Relaxed structures from a DFT study of a Si vacancy near the interface of SiO2 on 4H-SiC(11-20)

They can include metastable forms and reference structures, such as a clean host or a free molecule. Learned potentials proposed many of the starting structures, and made any amorphous part.

A periodic cell (C80H4O57Si105, charge -1, net moment 1 μB), relaxed in r2SCAN:
246
Lattice="10.6618 0 0 0 10.0772 0 0.455 0.5969 26.1351" pbc="T T T"
C 4.572 7.129 0.375
Si 2.738 0.204 0.594
C 2.771 2.125 0.592
C 8.015 2.084 0.609
Si 4.538 5.233 0.632
Si 0.972 2.691 0.802
Si 6.267 2.763 0.842
C 0.866 4.583 0.76
C 6.279 4.625 0.823
Si 9.822 5.384 0.76
C 9.986 7.234 0.8
C 0.977 9.569 0.772
Si 1.096 7.721 0.877
Si 7.798 0.193 0.955
Si 3.828 7.768 2.134
C 3.759 9.668 2.108
Si 5.602 0.233 2.211
Si 3.675 2.73 2.185
Si 8.976 2.756 2.164
C 3.658 4.625 2.191
Si 0.068 0.215 2.256
C 0.083 2.099 2.29
C 5.427 2.113 2.337
C 8.978 4.639 2.252
Si 1.886 5.231 2.253
Si 7.213 5.337 2.303
C 2.031 7.106 2.304
C 7.313 7.132 2.348
Si 8.978 7.784 2.3
C 8.967 9.684 2.307
Si 2.839 0.209 3.71
C 2.784 2.107 3.738
C 4.619 7.152 3.738
Si 8.122 0.227 3.835
C 8.113 2.126 3.762
Si 1 2.729 3.797
Si 6.337 2.751 3.825
C 1.009 4.614 3.8
C 6.331 4.624 3.82
Si 4.572 5.258 3.75
Si 9.892 5.262 3.782
C 9.964 7.157 3.808
Si 1.074 7.764 3.799
Si 6.409 7.765 3.753
C 1.051 9.657 3.758
C 6.36 9.662 3.823
Si 0.154 0.209 5.313
Si 5.468 0.211 5.323
C 0.128 2.104 5.337
Si 3.684 2.73 5.29
Si 9.012 2.74 5.303
C 3.683 4.62 5.302
C 9.014 4.625 5.328
Si 1.911 5.25 5.321
Si 7.236 5.269 5.328
C 1.942 7.144 5.34
Si 3.715 7.767 5.278
Si 9.038 7.766 5.325
C 3.694 9.658 5.287
C 9.039 9.662 5.345
C 5.455 2.105 5.353
C 7.259 7.157 5.356
Si 2.806 0.207 6.83
C 2.797 2.103 6.839
Si 4.583 5.249 6.839
C 4.595 7.144 6.834
Si 8.138 0.211 6.864
C 8.128 2.107 6.858
Si 1.021 2.729 6.864
Si 6.35 2.732 6.871
C 1.026 4.617 6.868
C 6.356 4.619 6.874
Si 9.912 5.251 6.855
C 9.928 7.144 6.871
Si 1.041 7.765 6.859
Si 6.372 7.77 6.861
C 1.034 9.655 6.861
C 6.36 9.659 6.872
Si 5.47 0.208 8.396
Si 10.8 0.208 8.395
C 5.463 2.102 8.415
C 10.794 2.103 8.415
Si 3.686 2.723 8.376
Si 9.018 2.729 8.392
C 3.695 4.613 8.389
C 9.027 4.616 8.398
Si 1.921 5.245 8.396
Si 7.25 5.248 8.397
C 1.93 7.141 8.4
C 7.26 7.142 8.405
Si 3.705 7.762 8.366
Si 9.035 7.765 8.396
C 3.694 9.651 8.381
C 9.025 9.655 8.405
C 2.794 2.092 9.912
C 8.126 2.1 9.939
Si 6.35 2.722 9.948
C 1.037 4.611 9.946
C 6.367 4.61 9.944
Si 4.591 5.238 9.922
Si 9.924 5.243 9.924
C 4.599 7.132 9.902
C 9.933 7.138 9.934
Si 1.042 7.763 9.929
Si 6.375 7.762 9.925
C 1.023 9.655 9.941
C 6.354 9.652 9.941
Si 2.8 10.276 9.918
Si 8.132 10.281 9.932
Si 1.021 2.724 9.952
Si 3.676 2.71 11.44
Si 3.713 7.743 11.428
C 5.452 2.097 11.497
C 10.781 2.111 11.521
Si 9.011 2.723 11.469
C 3.704 4.593 11.466
C 9.043 4.611 11.464
Si 1.938 5.241 11.477
Si 7.265 5.239 11.469
C 1.939 7.135 11.463
C 7.29 7.135 11.455
Si 9.06 7.766 11.466
C 3.687 9.634 11.464
C 9.016 9.653 11.471
Si 5.451 10.282 11.469
Si 10.792 10.289 11.48
C 2.744 2.062 12.925
C 4.66 7.064 12.905
C 8.093 2.075 13.007
Si 6.339 2.715 13.047
C 6.387 4.597 13.029
Si 4.607 5.186 13.007
Si 9.959 5.259 12.976
C 9.964 7.142 13.014
Si 1.082 7.771 13.01
Si 6.394 7.766 12.959
C 1.008 9.648 13.02
C 6.314 9.657 13.004
Si 2.774 10.259 12.997
Si 8.093 10.255 13
Si 1.027 2.753 13.068
C 1.09 4.649 13.055
Si 3.577 2.617 14.447
Si 3.867 7.704 14.401
Si 8.982 2.758 14.451
C 9.046 4.637 14.488
Si 7.296 5.325 14.502
C 2.085 7.229 14.527
C 7.272 7.184 14.505
Si 9.031 7.728 14.537
C 3.73 9.545 14.491
C 8.996 9.584 14.483
Si 10.706 10.243 14.52
C 5.365 2.06 14.576
C 10.727 2.063 14.596
C 3.735 4.522 14.598
Si 2 5.35 14.602
Si 5.459 10.242 14.594
H 8.507 9.96 15.389
H 2.882 2.107 15.644
O 4.766 7.279 15.74
O 0.97 5.077 15.832
O 3.066 9.493 15.82
O 5.482 2.712 15.891
O 6.446 5.028 15.868
Si 10.024 5.335 15.925
O 9.708 6.946 15.865
O 0.569 9.49 15.874
O 6.205 9.48 15.854
O 8.455 2.366 15.974
O 0.345 2.451 16.008
Si 5 4.303 15.994
Si 6.306 7.831 15.974
Si 1.787 8.422 15.95
Si 9.688 2.823 16.955
O 9.613 4.444 17.232
O 1.644 7.582 17.311
O 4.375 4.613 17.439
O 6.97 7.465 17.413
O 9.68 2.064 18.345
Si 1.752 7.728 18.908
Si 7.177 8.055 18.921
Si 4.529 4.201 18.983
O 8.642 8.753 19.038
O 3.334 7.983 19.138
O 5.891 9.03 19.113
O 3.837 2.788 19.242
O 6.08 4.111 19.382
O 0.669 8.849 19.359
O 3.73 10.393 19.554
O 1.425 6.377 19.748
Si 4.422 8.979 19.785
Si 9.328 2.049 19.919
O 3.803 5.286 19.907
Si 9.885 9.13 20.036
O 7.124 6.97 20.11
Si 3.252 1.668 20.221
O 7.775 2.337 20.182
O 1.653 1.852 20.277
O 9.722 0.594 20.439
Si 6.847 3.545 20.692
Si 2.469 5.625 20.746
O 10.16 3.149 20.754
Si 0.984 2.894 21.322
O 1.774 4.302 21.334
O 7.658 4.767 21.339
O 4.594 8.588 21.333
O 9.846 8.36 21.447
Si 7.136 6.27 21.576
O 3.688 1.71 21.769
O 5.85 3.027 21.824
O 2.974 6.567 21.956
O 5.634 6.343 22.196
Si 4.355 7.338 22.329
O 8.173 6.9 22.635
Si 4.926 2.075 22.729
O 0.995 2.257 22.813
Si 8.976 8.289 22.806
O 7.917 9.503 22.937
O 5.678 0.726 23.145
O 4.197 7.947 23.791
O 4.411 2.867 24.022
O 9.831 3.457 24.047
Si 6.992 10.335 23.971
O 9.95 8.341 24.09
Si 0.744 3.066 24.198
O 7.735 1.702 24.257
O 2.097 4.009 24.332
O 7.499 4.368 24.486
Si 8.46 3.052 24.849
Si 3.537 3.673 25.107
O 7.035 7.19 25.055
O 6.29 9.349 25.116
Si 3.806 8.423 25.267
O 3.726 10.07 25.393
O 4.259 5.089 25.471
Si 7.642 5.695 25.459
O 9.266 5.738 25.624
O 2.326 7.838 25.633
Si 10.052 9.004 25.568
O 0.656 10.073 25.632
O 0.699 2.484 25.701
C 6.371 8.156 25.834
O 8.697 9.909 25.797
H 5.936 2.81 25.854
H 1.847 5.559 26.016

A periodic cell (C80H4O57Si105, charge -1, net moment 1 μB), relaxed in r2SCAN:
246
Lattice="10.6618 0 0 0 10.0772 0 0.455 0.5969 26.1351" pbc="T T T"
C 8.025 2.095 0.474
Si 2.851 0.157 0.618
Si 7.587 0.154 0.557
C 2.825 2.082 0.592
Si 4.576 5.174 0.747
C 4.75 7.08 0.715
C 10.105 7.191 0.747
C 1.101 9.515 0.729
Si 1.012 2.614 0.768
Si 6.289 2.718 0.777
C 0.923 4.515 0.775
Si 9.912 5.344 0.795
C 6.278 7.277 0.772
C 6.306 4.556 0.852
Si 1.227 7.674 0.872
Si 8.974 2.673 2.087
C 7.143 7.096 2.071
Si 0.047 0.143 2.168
Si 5.622 0.181 2.177
C 0.09 2.034 2.242
Si 3.694 2.664 2.2
Si 8.988 7.791 2.159
C 3.764 9.621 2.172
C 8.928 9.642 2.198
C 5.447 2.069 2.298
C 3.669 4.548 2.253
C 9.005 4.588 2.261
Si 1.906 5.164 2.281
Si 7.228 5.196 2.309
Si 3.779 7.724 2.255
C 2.023 7.036 2.363
Si 2.818 0.154 3.715
Si 8.133 0.163 3.744
C 2.776 2.048 3.739
C 8.12 2.067 3.716
C 9.875 7.097 3.741
Si 6.362 7.733 3.726
C 1.022 9.601 3.725
Si 0.99 2.662 3.772
Si 6.345 2.679 3.793
C 1.002 4.551 3.807
C 6.34 4.567 3.832
Si 4.57 5.194 3.787
Si 9.89 5.196 3.786
C 4.608 7.091 3.795
Si 1.018 7.714 3.786
C 6.362 9.606 3.795
Si 0.137 0.153 5.283
Si 5.461 0.154 5.299
C 0.12 2.046 5.318
C 5.452 2.05 5.328
Si 3.674 2.671 5.286
Si 9.006 2.676 5.273
C 3.674 4.563 5.32
C 9.011 4.565 5.328
Si 1.898 5.193 5.324
Si 7.24 5.202 5.332
C 1.901 7.09 5.333
C 7.252 7.094 5.281
Si 3.684 7.718 5.303
Si 9.021 7.725 5.289
C 3.679 9.605 5.292
C 9.022 9.613 5.306
Si 2.792 0.157 6.828
Si 8.128 0.159 6.833
C 2.787 2.052 6.837
C 8.12 2.055 6.835
Si 4.571 5.196 6.849
Si 9.902 5.198 6.85
C 4.576 7.092 6.841
C 9.906 7.094 6.844
Si 6.354 7.72 6.822
C 1.017 9.606 6.845
C 6.348 9.605 6.85
Si 1.009 2.675 6.851
Si 6.342 2.677 6.853
C 1.015 4.563 6.869
C 6.347 4.568 6.87
Si 1.019 7.717 6.855
C 5.454 2.054 8.401
C 10.783 2.055 8.405
Si 3.675 2.675 8.372
Si 9.007 2.679 8.376
C 3.684 4.564 8.393
C 9.016 4.568 8.392
Si 1.908 5.197 8.396
Si 7.24 5.199 8.392
C 1.913 7.094 8.396
C 7.244 7.094 8.373
Si 3.69 7.716 8.371
Si 9.02 7.72 8.375
C 3.681 9.604 8.379
C 9.011 9.608 8.384
Si 5.459 10.235 8.38
Si 10.787 10.238 8.381
C 2.783 2.049 9.909
C 8.116 2.056 9.926
Si 1.008 2.68 9.946
Si 6.339 2.678 9.938
C 1.024 4.568 9.945
C 6.355 4.568 9.939
Si 4.579 5.194 9.925
Si 9.911 5.199 9.918
C 4.586 7.089 9.903
C 9.917 7.095 9.919
Si 1.027 7.72 9.926
Si 6.362 7.719 9.908
C 1.009 9.613 9.933
C 6.342 9.608 9.927
Si 2.788 10.233 9.915
Si 8.12 10.237 9.916
Si 3.663 2.671 11.438
C 7.275 7.096 11.444
Si 3.701 7.705 11.43
C 5.44 2.058 11.489
C 10.769 2.072 11.517
Si 8.998 2.683 11.461
C 3.692 4.554 11.468
C 9.03 4.571 11.459
Si 1.925 5.201 11.478
Si 7.253 5.199 11.465
C 1.925 7.096 11.463
Si 9.047 7.727 11.456
C 3.674 9.595 11.461
C 9.004 9.614 11.459
Si 5.44 10.243 11.46
Si 10.779 10.249 11.474
C 2.732 2.028 12.924
C 4.645 7.029 12.908
C 8.08 2.04 12.999
Si 6.326 2.681 13.043
C 6.375 4.564 13.026
Si 4.593 5.152 13.01
Si 9.946 5.223 12.972
C 9.95 7.106 13.007
Si 1.07 7.736 13.014
Si 6.381 7.731 12.956
C 0.995 9.612 13.016
C 6.302 9.623 12.996
Si 2.762 10.225 12.994
Si 8.081 10.219 12.99
Si 1.014 2.717 13.067
C 1.078 4.615 13.056
Si 3.563 2.588 14.448
Si 8.968 2.724 14.445
Si 3.856 7.673 14.408
C 9.033 4.604 14.483
Si 7.283 5.294 14.502
C 2.072 7.2 14.542
C 7.259 7.154 14.508
Si 9.018 7.695 14.53
C 3.718 9.515 14.488
C 8.985 9.55 14.474
Si 10.694 10.209 14.518
C 5.351 2.034 14.576
C 10.712 2.029 14.595
C 3.721 4.492 14.602
Si 1.988 5.319 14.606
Si 5.446 10.215 14.587
H 8.493 9.926 15.379
H 2.865 2.076 15.643
O 4.76 7.258 15.746
O 0.956 5.046 15.836
O 3.057 9.472 15.817
O 6.197 9.462 15.846
O 5.464 2.687 15.893
O 6.435 4.999 15.868
Si 10.01 5.305 15.92
O 9.699 6.916 15.858
O 0.557 9.459 15.873
O 8.435 2.335 15.966
O 0.323 2.42 16.008
Si 4.985 4.281 16.005
Si 6.297 7.815 15.984
Si 1.781 8.4 15.971
Si 9.664 2.796 16.952
O 9.59 4.418 17.225
O 4.369 4.624 17.445
O 6.952 7.49 17.439
O 1.66 7.604 17.362
O 9.643 2.058 18.352
Si 7.185 8.134 18.927
Si 4.573 4.319 19.014
Si 1.744 7.824 18.96
O 8.627 8.891 18.975
O 5.878 9.068 19.15
O 3.319 8.09 19.208
O 3.993 2.868 19.329
O 0.643 8.954 19.346
O 6.143 4.351 19.372
O 3.766 10.479 19.627
Si 9.314 2.127 19.934
O 3.777 5.389 19.901
O 1.423 6.516 19.867
Si 4.43 9.054 19.866
Si 9.85 9.224 20.015
O 7.768 2.477 20.194
O 7.227 7.098 20.156
Si 3.318 1.772 20.275
O 1.723 1.993 20.272
O 9.694 0.676 20.485
O 10.19 3.239 20.703
Si 6.888 3.734 20.68
Si 2.495 5.742 20.818
Si 1.001 3.006 21.311
O 1.783 4.418 21.385
O 7.768 4.899 21.355
O 9.761 8.388 21.385
O 4.611 8.669 21.421
Si 7.195 6.384 21.613
O 3.732 1.797 21.829
O 5.785 3.307 21.754
O 5.664 6.363 22.141
O 3.041 6.643 22.054
Si 4.444 7.393 22.408
Si 5.02 2.244 22.685
O 0.984 2.348 22.792
O 8.082 7.082 22.766
Si 9.02 8.403 22.825
O 5.96 0.983 22.965
O 8.086 9.687 23.055
O 8.207 2.151 23.743
Si 7.308 0.792 23.851
O 4.517 7.917 23.925
O 4.543 2.925 24.049
O 10.135 8.29 23.987
O 10.075 3.885 24.104
Si 0.859 3.178 24.178
O 2.243 4.037 24.34
O 7.571 4.614 24.439
Si 8.65 3.36 24.736
Si 3.645 3.679 25.145
O 6.876 0.629 25.391
Si 4.139 8.38 25.422
O 4.309 5.117 25.547
Si 10.277 8.954 25.462
O 0.963 9.921 25.505
O 4.004 10.018 25.492
O 0.772 2.442 25.617
Si 7.717 5.792 25.579
O 9.331 5.697 25.708
O 7.337 7.423 25.697
O 9.053 9.934 25.71
H 5.917 2.91 25.78
O 2.652 7.762 25.764
H 1.901 5.517 26.041

A periodic cell (C80H4O57Si105, charge -1, net moment 1 μB), relaxed in r2SCAN:
246
Lattice="10.6618 0 0 0 10.0772 0 0.455 0.5969 26.1351" pbc="T T T"
Si 2.773 0.178 0.615
C 2.814 2.098 0.592
C 8.135 2.151 0.552
C 4.343 7.042 0.634
Si 8.155 0.264 0.736
Si 4.593 5.217 0.674
C 6.39 9.799 0.658
Si 1.017 2.67 0.78
Si 6.341 2.763 0.781
C 0.918 4.56 0.773
C 6.34 4.63 0.785
Si 9.877 5.357 0.753
C 10.029 7.224 0.756
C 1.051 9.536 0.763
Si 1.15 7.688 0.88
Si 9.023 2.776 2.148
Si 0.125 0.206 2.241
Si 5.404 0.178 2.198
Si 3.695 2.706 2.183
C 3.68 4.581 2.223
Si 3.723 7.739 2.237
Si 9.034 7.804 2.234
C 3.645 9.642 2.198
C 9.02 9.694 2.244
C 0.121 2.09 2.277
C 5.454 2.075 2.277
C 9.015 4.654 2.267
Si 1.908 5.195 2.273
Si 7.232 5.286 2.26
C 1.969 7.066 2.37
C 7.342 7.128 2.365
C 2.791 2.091 3.746
C 8.128 2.125 3.73
C 6.341 9.662 3.744
Si 2.79 0.199 3.752
Si 8.116 0.232 3.761
Si 1.012 2.718 3.798
Si 6.345 2.728 3.785
C 1.012 4.597 3.816
C 6.344 4.613 3.8
Si 4.574 5.232 3.761
Si 9.901 5.253 3.793
C 4.602 7.133 3.776
C 9.923 7.153 3.797
Si 1.033 7.75 3.824
Si 6.368 7.776 3.76
C 1.022 9.641 3.78
Si 0.125 0.202 5.312
Si 5.459 0.207 5.293
C 0.123 2.093 5.333
C 5.459 2.098 5.326
Si 3.682 2.719 5.29
Si 9.011 2.732 5.291
C 3.683 4.608 5.314
C 9.012 4.618 5.33
Si 1.91 5.237 5.331
Si 7.233 5.25 5.319
C 7.242 7.145 5.332
Si 3.698 7.756 5.304
Si 9.014 7.766 5.313
C 3.684 9.646 5.3
C 9.005 9.659 5.306
C 1.922 7.132 5.354
Si 2.794 0.2 6.837
Si 8.122 0.206 6.842
C 2.791 2.095 6.839
C 8.122 2.101 6.844
Si 4.575 5.238 6.847
C 4.58 7.133 6.848
C 6.346 9.651 6.843
Si 1.013 2.72 6.862
Si 6.345 2.723 6.856
C 1.018 4.608 6.873
C 6.35 4.611 6.866
Si 9.904 5.244 6.855
C 9.909 7.14 6.859
Si 1.024 7.759 6.867
Si 6.354 7.761 6.85
C 1.015 9.648 6.858
Si 5.457 0.201 8.38
Si 10.787 0.202 8.393
C 5.455 2.095 8.401
C 10.784 2.097 8.411
Si 3.677 2.717 8.375
Si 9.009 2.722 8.385
C 3.687 4.605 8.393
C 9.018 4.61 8.395
Si 1.911 5.238 8.401
Si 7.242 5.241 8.393
C 1.915 7.134 8.404
C 7.247 7.135 8.391
Si 3.691 7.755 8.376
Si 9.021 7.76 8.388
C 3.68 9.644 8.383
C 9.01 9.65 8.387
C 2.785 2.087 9.91
C 8.117 2.095 9.93
Si 6.341 2.717 9.939
C 1.026 4.606 9.947
C 6.357 4.605 9.938
Si 4.581 5.232 9.926
Si 9.913 5.238 9.922
C 4.588 7.127 9.906
C 9.92 7.134 9.926
Si 1.029 7.758 9.933
Si 6.363 7.757 9.917
C 6.343 9.647 9.925
C 1.01 9.65 9.938
Si 2.788 10.271 9.919
Si 8.12 10.277 9.921
Si 1.01 2.719 9.951
Si 3.666 2.707 11.439
C 7.278 7.131 11.447
Si 3.702 7.739 11.432
C 5.442 2.093 11.487
C 10.771 2.107 11.517
Si 9.001 2.719 11.465
C 3.694 4.589 11.467
C 9.032 4.607 11.461
Si 1.927 5.237 11.479
Si 7.254 5.234 11.466
C 1.927 7.131 11.464
Si 9.048 7.762 11.461
C 3.675 9.63 11.462
C 9.004 9.65 11.461
Si 5.441 10.278 11.46
Si 10.78 10.285 11.479
C 2.734 2.06 12.921
C 4.648 7.061 12.906
C 8.083 2.073 13.002
Si 6.329 2.712 13.041
C 6.377 4.595 13.025
Si 4.596 5.183 13.01
Si 9.948 5.257 12.974
C 9.953 7.14 13.008
Si 1.073 7.768 13.014
Si 6.383 7.763 12.954
C 0.996 9.645 13.018
C 6.304 9.654 12.993
Si 2.763 10.257 12.996
Si 8.082 10.253 12.993
Si 1.016 2.75 13.065
C 1.079 4.647 13.055
Si 3.566 2.616 14.445
Si 8.973 2.756 14.448
Si 3.857 7.703 14.404
C 9.035 4.636 14.485
Si 7.283 5.324 14.502
C 2.075 7.229 14.533
C 7.261 7.183 14.498
Si 9.019 7.727 14.531
C 3.718 9.545 14.488
C 8.986 9.583 14.476
Si 10.698 10.24 14.521
C 5.355 2.059 14.567
C 10.719 2.061 14.59
C 3.724 4.519 14.6
Si 1.991 5.349 14.604
Si 5.447 10.242 14.584
H 8.495 9.958 15.381
H 2.874 2.1 15.641
O 4.761 7.285 15.741
O 0.958 5.08 15.832
O 3.058 9.495 15.817
O 6.199 9.487 15.84
O 5.477 2.708 15.882
O 6.43 5.028 15.867
Si 10.013 5.339 15.921
O 9.7 6.949 15.857
O 0.56 9.484 15.874
O 8.452 2.364 15.972
O 0.341 2.46 15.995
Si 4.988 4.297 16.002
Si 6.301 7.839 15.97
Si 1.783 8.421 15.966
Si 9.688 2.83 16.949
O 9.599 4.451 17.225
O 1.662 7.591 17.335
O 4.355 4.59 17.444
O 6.983 7.487 17.398
O 9.708 2.082 18.339
Si 1.769 7.74 18.94
Si 7.193 8.057 18.916
Si 4.55 4.214 18.999
O 8.649 8.771 19.041
O 5.907 9.024 19.131
O 3.35 7.998 19.169
O 3.886 2.8 19.311
O 6.117 4.129 19.337
O 0.672 8.851 19.371
O 3.767 10.399 19.566
O 1.461 6.397 19.8
Si 4.447 8.982 19.822
Si 9.359 2.074 19.915
O 3.839 5.313 19.918
Si 9.888 9.151 20.049
O 7.135 6.935 20.061
O 7.8 2.342 20.165
Si 3.3 1.661 20.267
O 1.703 1.86 20.302
O 9.755 0.624 20.427
O 10.203 3.169 20.746
Si 6.867 3.553 20.654
Si 2.521 5.65 20.789
Si 1.023 2.912 21.326
O 7.693 4.753 21.307
O 1.826 4.315 21.356
O 4.62 8.608 21.376
Si 7.174 6.258 21.541
O 9.828 8.433 21.471
O 3.747 1.637 21.816
O 5.83 3.059 21.762
O 3.039 6.578 22.01
O 5.68 6.339 22.172
Si 4.43 7.348 22.379
O 8.243 6.884 22.538
Si 4.999 2.081 22.727
O 1.05 2.264 22.814
Si 8.992 8.262 22.854
O 7.965 9.481 23.129
O 5.866 0.805 23.158
O 4.345 7.94 23.863
O 4.493 2.861 24.031
O 10.011 3.677 24.017
O 10.125 8.236 24.011
Si 7.208 10.589 24.021
O 8.039 1.903 24.067
Si 0.85 3.11 24.18
O 2.205 4.019 24.342
O 7.568 4.442 24.441
Si 8.63 3.252 24.781
O 7.307 7.263 24.979
Si 3.628 3.664 25.12
Si 3.922 8.386 25.34
Si 7.716 5.823 25.378
Si 10.241 8.953 25.442
O 4.327 5.076 25.507
O 3.833 10.033 25.458
O 6.466 10.232 25.521
O 0.872 9.992 25.566
O 9.055 10.064 25.554
O 0.755 2.464 25.664
O 9.353 5.608 25.66
O 2.409 7.799 25.656
H 6.033 2.837 25.775
H 1.902 5.546 26.035

A periodic cell (C80H4O57Si105), relaxed in r2SCAN:
246
Lattice="10.6618 0 0 0 10.0772 0 0.455 0.5969 26.1351" pbc="T T T"
C 8.033 2.112 0.323
Si 2.823 0.157 0.621
C 2.818 2.083 0.575
Si 6.286 2.677 0.728
C 10.121 7.166 0.744
C 1.085 9.511 0.731
Si 1 2.609 0.751
C 0.919 4.508 0.771
C 6.295 4.517 0.822
Si 4.562 5.135 0.757
Si 9.914 5.333 0.798
C 4.75 7.094 0.763
C 6.235 7.139 0.845
Si 1.228 7.672 0.881
O 6.257 9.843 0.88
Si 8.97 2.623 2.054
C 7.097 7.114 2.056
Si 0.058 0.121 2.211
C 0.09 2.021 2.227
Si 3.676 2.66 2.192
C 8.995 4.567 2.242
Si 9.026 7.813 2.157
C 3.694 9.619 2.206
Si 5.459 0.194 2.254
C 5.444 2.056 2.272
C 3.658 4.551 2.254
Si 7.225 5.15 2.294
Si 1.885 5.158 2.286
Si 3.743 7.725 2.305
C 9.012 9.61 2.274
C 2.009 7.028 2.37
Si 8.14 0.149 3.716
C 2.769 2.047 3.734
C 8.11 2.058 3.688
C 9.863 7.071 3.738
Si 6.33 7.734 3.746
Si 2.782 0.151 3.759
Si 0.976 2.655 3.77
Si 6.344 2.671 3.784
C 0.992 4.541 3.804
C 6.328 4.573 3.813
Si 4.553 5.193 3.802
Si 9.879 5.18 3.79
C 4.587 7.087 3.816
Si 1.002 7.708 3.805
C 1.026 9.592 3.759
C 6.339 9.606 3.759
Si 0.113 0.144 5.299
Si 5.454 0.153 5.306
C 0.109 2.04 5.312
C 5.446 2.052 5.314
Si 3.663 2.668 5.292
Si 8.995 2.666 5.267
C 3.663 4.559 5.321
C 8.997 4.555 5.321
Si 1.884 5.187 5.333
Si 7.231 5.201 5.333
C 1.888 7.083 5.34
C 7.237 7.093 5.273
Si 3.665 7.718 5.33
Si 9.009 7.725 5.29
C 3.675 9.606 5.305
C 8.995 9.61 5.314
Si 2.779 0.155 6.844
C 2.776 2.05 6.834
C 8.109 2.051 6.827
C 4.564 7.089 6.848
C 9.89 7.09 6.841
Si 6.341 7.718 6.829
C 6.338 9.603 6.845
Si 8.118 10.232 6.842
Si 0.996 2.67 6.853
Si 6.335 2.675 6.853
C 1.003 4.558 6.867
C 6.336 4.567 6.861
Si 4.559 5.194 6.858
Si 9.89 5.194 6.852
Si 1.003 7.714 6.865
C 1.003 9.602 6.851
C 5.444 2.053 8.394
C 10.772 2.053 8.402
Si 3.665 2.673 8.377
Si 8.997 2.677 8.377
C 3.673 4.562 8.393
C 9.005 4.566 8.388
Si 1.897 5.194 8.402
Si 7.23 5.197 8.393
C 1.901 7.091 8.397
C 7.233 7.092 8.37
Si 3.677 7.714 8.383
Si 9.008 7.719 8.38
C 3.669 9.602 8.383
C 8.999 9.606 8.389
Si 5.446 10.234 8.384
Si 10.774 10.235 8.391
C 2.773 2.048 9.908
C 8.106 2.055 9.922
Si 0.998 2.679 9.949
Si 6.33 2.677 9.939
C 1.014 4.566 9.944
C 6.345 4.567 9.935
Si 4.569 5.194 9.931
Si 9.901 5.198 9.92
C 4.576 7.087 9.905
C 9.906 7.093 9.918
Si 1.016 7.719 9.932
Si 6.351 7.718 9.911
C 0.999 9.611 9.936
C 6.332 9.607 9.924
Si 2.777 10.232 9.922
Si 8.11 10.236 9.922
Si 3.655 2.671 11.441
C 7.266 7.096 11.442
Si 3.691 7.704 11.435
C 5.431 2.058 11.486
C 10.76 2.072 11.515
Si 8.99 2.683 11.461
C 3.683 4.554 11.469
C 9.021 4.571 11.457
Si 1.916 5.201 11.481
Si 7.244 5.199 11.466
C 1.915 7.095 11.463
Si 9.037 7.727 11.459
C 3.665 9.595 11.462
C 8.994 9.613 11.46
Si 5.43 10.243 11.461
Si 10.77 10.249 11.48
C 2.725 2.029 12.925
C 4.637 7.029 12.908
C 8.071 2.041 12.995
Si 6.318 2.682 13.043
C 6.366 4.565 13.024
Si 4.585 5.152 13.015
Si 9.938 5.224 12.973
C 9.942 7.107 13.005
Si 1.062 7.737 13.016
Si 6.372 7.732 12.956
C 0.987 9.613 13.018
C 6.294 9.623 12.994
Si 2.754 10.226 12.996
Si 8.073 10.22 12.993
Si 1.006 2.718 13.068
C 1.07 4.615 13.057
Si 8.96 2.725 14.442
Si 3.85 7.675 14.408
Si 3.555 2.59 14.452
C 9.026 4.605 14.481
Si 7.276 5.295 14.501
C 2.066 7.201 14.539
C 7.252 7.156 14.505
Si 9.011 7.697 14.531
C 3.712 9.517 14.486
C 8.977 9.552 14.475
Si 10.686 10.21 14.522
C 5.344 2.036 14.575
C 10.705 2.029 14.592
C 3.714 4.493 14.61
Si 1.981 5.321 14.61
Si 5.438 10.219 14.585
H 8.485 9.928 15.38
H 2.856 2.073 15.644
O 4.754 7.261 15.747
O 0.948 5.05 15.838
O 3.05 9.478 15.812
O 6.191 9.467 15.843
O 5.461 2.686 15.892
O 6.431 5.001 15.868
Si 10.002 5.308 15.921
O 9.691 6.919 15.858
O 0.549 9.456 15.876
O 8.427 2.336 15.962
O 0.316 2.427 16.002
Si 4.984 4.28 16.011
Si 6.292 7.821 15.979
Si 1.778 8.403 15.966
Si 9.656 2.801 16.944
O 9.579 4.421 17.224
O 6.953 7.507 17.435
O 1.685 7.6 17.355
O 4.39 4.617 17.464
O 9.641 2.055 18.341
Si 1.778 7.834 18.947
Si 7.206 8.164 18.909
Si 4.612 4.327 19.031
O 8.656 8.908 18.954
O 3.362 8.07 19.206
O 5.905 9.107 19.154
O 0.69 8.984 19.316
O 4.102 2.85 19.361
O 6.177 4.41 19.41
O 3.74 10.466 19.62
Si 9.334 2.14 19.921
O 3.779 5.368 19.919
O 1.439 6.541 19.869
Si 4.451 9.063 19.855
Si 9.892 9.243 19.975
O 7.244 7.133 20.146
O 7.798 2.511 20.211
Si 3.37 1.774 20.281
O 1.784 2.048 20.278
O 9.728 0.689 20.472
O 10.22 3.258 20.674
Si 6.932 3.776 20.701
Si 2.504 5.765 20.822
Si 1.022 3.043 21.297
O 9.824 8.384 21.34
O 1.777 4.463 21.422
O 7.803 4.95 21.386
O 4.638 8.696 21.422
Si 7.211 6.436 21.603
O 3.805 1.756 21.837
O 5.84 3.321 21.783
O 5.681 6.381 22.139
O 3.057 6.673 22.056
Si 4.464 7.413 22.394
Si 5.065 2.256 22.695
O 0.985 2.38 22.783
O 8.051 7.207 22.757
Si 9.077 8.465 22.766
O 8.252 9.835 22.962
O 6.02 1.024 23.084
O 8.282 2.366 23.494
Si 7.488 0.948 23.78
O 4.55 7.92 23.932
O 4.549 2.951 24.044
O 10.158 8.285 23.962
Si 0.881 3.243 24.142
O 10.141 4.041 24.061
O 2.264 4.086 24.325
O 7.564 4.724 24.352
Si 8.69 3.502 24.586
Si 3.641 3.691 25.13
Si 4.141 8.378 25.41
O 4.308 5.133 25.546
Si 10.266 8.901 25.455
O 0.865 9.966 25.542
O 4.053 10.013 25.53
O 0.757 2.49 25.573
Si 7.707 5.79 25.57
H 5.916 2.826 25.735
O 9.305 5.735 25.712
O 8.915 9.698 25.749
O 7.267 7.422 25.798
O 2.662 7.774 25.765
H 1.891 5.517 26.036
Si 7.959 0.884 26.068
